Relaxed surfaces of RbBr (Pm-3m)

Miller indices refer to the conventional cell with roughly a = 4.1 Å. A slab's termination, or an adsorbate's site, needn't be the most stable one. Unless it was free, the lattice is the bulk crystal's, which may come from another functional.

A (211) slab (18 Br and 18 Rb atoms), relaxed in PBEsol with the first 16 atoms held:
36
Lattice="7.054 0 0 0 11.5192 0 0 0 30.8638" pbc="T T F"
Rb 0 2.88 12.938
Br 3.527 2.88 12.938
Rb 0 8.639 12.938
Br 3.527 8.639 12.938
Br 1.176 0 14.601
Rb 4.703 0 14.601
Br 1.176 5.76 14.601
Rb 4.703 5.76 14.601
Rb 2.351 2.88 16.263
Br 5.878 2.88 16.263
Rb 2.351 8.639 16.263
Br 5.878 8.639 16.263
Rb 0 0 17.926
Br 3.527 0 17.926
Rb 0 5.76 17.926
Br 3.527 5.76 17.926
Br 4.186 0 7.811
Rb 0.677 0 7.887
Br 1.296 2.812 9.598
Rb 4.82 2.762 9.641
Br 1.297 8.707 9.599
Rb 4.82 8.757 9.64
Rb 2.133 5.759 11.209
Br 5.677 5.76 11.178
Br 5.964 -0.001 11.347
Rb 2.425 0.001 11.357
Br 1.09 2.88 19.517
Rb 4.629 2.879 19.507
Br 1.377 8.639 19.686
Rb 4.921 8.64 19.655
Rb 2.234 0.118 21.223
Rb 2.234 5.642 21.224
Br 5.758 0.068 21.266
Br 5.757 5.692 21.264
Rb 6.377 2.88 22.977
Br 2.868 2.88 23.053

A (110) slab (5 Br and 5 Rb atoms), relaxed in PBEsol:
10
Lattice="4.0726 0 0 0 5.7596 0 0 0 27.4192" pbc="T T F"
Br 2.036 2.88 7.936
Rb 0 0 8.011
Br 2.036 0 10.816
Rb 0 2.88 10.796
Rb 0 0 13.71
Br 2.036 2.88 13.71
Br 2.036 0 16.603
Rb 0 2.88 16.623
Rb 0 0 19.408
Br 2.036 2.88 19.483

A (211) slab (9 Br and 9 Rb atoms), relaxed in PBEsol:
18
Lattice="5.7596 0 0 0 7.054 0 0 0 29.2012" pbc="T T F"
Rb 0 0.293 8.044
Br 0 3.819 7.967
Br 2.88 1.043 9.56
Rb 2.88 4.543 9.583
Rb 0 2.395 11.314
Br 0 5.917 11.312
Br 2.88 3.503 12.922
Rb 2.88 7.031 12.917
Br 0 1.176 14.601
Rb 0 4.703 14.601
Rb 2.88 2.374 16.284
Br 2.88 5.902 16.279
Br 0 3.489 17.889
Rb 0 7.011 17.888
Br 2.88 1.309 19.641
Rb 2.88 4.863 19.618
Rb 0 2.058 21.158
Br 0 5.587 21.234

A (221) slab (22 Br and 22 Rb atoms), relaxed in PBEsol:
44
Lattice="9.1067 0 0 -3.6427 10.928 0 0 0 30.833" pbc="T T F"
Br 0.927 0.283 8.033
Rb 1.757 3.378 8.646
Rb -0.162 9.275 8.676
Br 2.359 6.805 9.137
Br 4.576 1.544 9.332
Rb 3.752 10.381 9.776
Rb 5.374 4.823 10.052
Br 6.428 8.026 10.64
Br -0.906 2.924 10.675
Rb 1.82 0.606 11.365
Rb 0.037 6.089 11.52
Br 2.742 3.941 12.047
Br 0.924 9.418 11.998
Rb 3.635 7.319 12.639
Rb 5.487 1.795 12.662
Br 4.567 10.62 13.298
Br 6.345 5.161 13.425
Rb -0.003 3.027 14.057
Rb -1.834 8.502 14.06
Br 2.736 0.882 14.755
Br 0.914 6.404 14.778
Rb 3.643 4.25 15.416
Rb 1.821 9.714 15.416
Br 6.371 2.096 16.055
Br 4.55 7.618 16.078
Rb -1.818 5.473 16.776
Rb -3.63 10.926 16.773
Br 0.94 3.339 17.408
Br -0.925 8.808 17.535
Rb 3.65 1.181 18.194
Rb 1.798 6.704 18.171
Br 4.543 4.559 18.786
Br 2.718 10.01 18.835
Rb 7.249 2.411 19.313
Rb 5.465 7.894 19.468
Br 0.857 0.473 20.193
Br -0.915 5.576 20.158
Rb 1.911 3.677 20.781
Rb -0.109 9.047 21.057
Br 2.709 6.956 21.501
Br 4.926 1.695 21.696
Rb 5.529 5.122 22.187
Rb 3.805 10.152 22.157
Br 6.358 8.217 22.8

A (320) slab (28 Br and 28 Rb atoms), relaxed in PBEsol:
56
Lattice="8.1453 0 0 0 14.6841 0 0 0 31.7136" pbc="T T F"
Br 2.036 0.018 8.026
Rb 0.107 2.613 8.685
Rb 3.966 2.613 8.685
Br 2.036 5.287 9.134
Br 6.109 5.179 9.188
Rb 4.089 7.939 9.758
Rb 8.129 7.939 9.758
Br 6.109 10.658 10.201
Br 2.036 10.561 10.278
Rb 0.097 13.348 10.551
Rb 3.976 13.348 10.551
Br 6.109 1.457 10.998
Br 2.036 1.866 11.44
Rb 0.011 4.6 11.999
Rb 4.061 4.6 11.999
Br 6.109 7.352 12.547
Br 2.036 7.328 12.56
Rb 4.082 10.174 13.037
Rb 8.136 10.174 13.037
Br 2.036 13.017 13.524
Br 6.109 12.991 13.516
Rb 4.077 1.104 14.104
Rb 8.141 1.104 14.104
Br 6.109 3.915 14.699
Br 2.036 3.971 14.813
Rb 0.006 6.785 15.367
Rb 4.066 6.785 15.367
Br 2.036 9.611 15.849
Br 6.109 9.592 15.865
Rb 4.079 12.417 16.347
Rb 8.139 12.417 16.347
Br 6.109 0.547 16.901
Br 2.036 0.603 17.015
Rb 0.005 3.414 17.609
Rb 4.068 3.414 17.609
Br 2.036 6.212 18.198
Br 6.109 6.185 18.189
Rb 0.009 9.028 18.677
Rb 4.063 9.028 18.677
Br 2.036 11.851 19.167
Br 6.109 11.874 19.154
Rb 4.084 14.602 19.714
Rb 8.134 14.602 19.714
Br 6.109 2.653 20.274
Br 2.036 3.062 20.715
Rb 4.169 5.854 21.163
Rb 8.049 5.854 21.163
Br 6.109 8.641 21.435
Br 2.036 8.544 21.513
Rb 0.017 11.263 21.956
Rb 4.056 11.263 21.956
Br 2.036 14.023 22.525
Br 6.109 13.915 22.579
Rb 4.18 1.905 23.029
Rb 8.038 1.905 23.029
Br 6.109 4.5 23.688

A (111) slab (14 Br and 14 Rb atoms), relaxed in PBEsol:
28
Lattice="5.7596 0 0 0 9.9759 0 0 0 32.3594" pbc="T T F"
Rb 0 0.047 8.141
Br 2.88 8.586 8.855
Br 0 3.161 9.091
Rb 0 6.394 10.196
Rb 2.88 1.874 10.394
Br 0 9.914 11.478
Br 2.88 5.051 11.553
Rb 2.88 8.323 12.595
Rb 0 3.317 12.7
Br 2.88 1.664 13.828
Br 0 6.647 13.813
Rb 2.88 5.015 15.015
Rb 0 9.949 15.008
Br 0 3.325 16.18
Br 2.88 8.313 16.18
Rb 2.88 1.636 17.344
Rb 0 6.678 17.351
Br 0 0.004 18.546
Br 2.88 4.986 18.531
Rb 0 3.333 19.659
Rb 2.88 8.303 19.764
Br 2.88 1.599 20.806
Br 0 6.712 20.881
Rb 2.88 4.776 21.965
Rb 0 0.257 22.164
Br 0 3.49 23.269
Br 2.88 8.04 23.505
Rb 0 6.604 24.219

A (111) slab (14 Br and 14 Rb atoms), relaxed in PBEsol:
28
Lattice="5.7596 0 0 0 9.9759 0 0 0 32.3594" pbc="T T F"
Br 0 0.025 8.043
Rb 2.88 8.651 8.876
Rb 0 3.104 9.139
Br 0 6.411 10.145
Br 2.88 1.86 10.359
Rb 0 9.925 11.44
Rb 2.88 5.039 11.595
Br 2.88 8.327 12.56
Br 0 3.314 12.713
Rb 2.88 1.659 13.82
Rb 0 6.653 13.802
Br 2.88 5.019 15.028
Br 0 9.944 14.996
Rb 0 3.325 16.18
Rb 2.88 8.313 16.18
Br 2.88 1.632 17.332
Br 0 6.682 17.363
Rb 2.88 4.992 18.54
Rb 0 9.974 18.557
Br 0 3.337 19.646
Br 2.88 8.299 19.8
Rb 2.88 1.612 20.765
Rb 0 6.702 20.92
Br 2.88 4.791 22
Br 0 0.24 22.214
Rb 0 3.547 23.22
Rb 2.88 7.976 23.484
Br 0 6.626 24.316
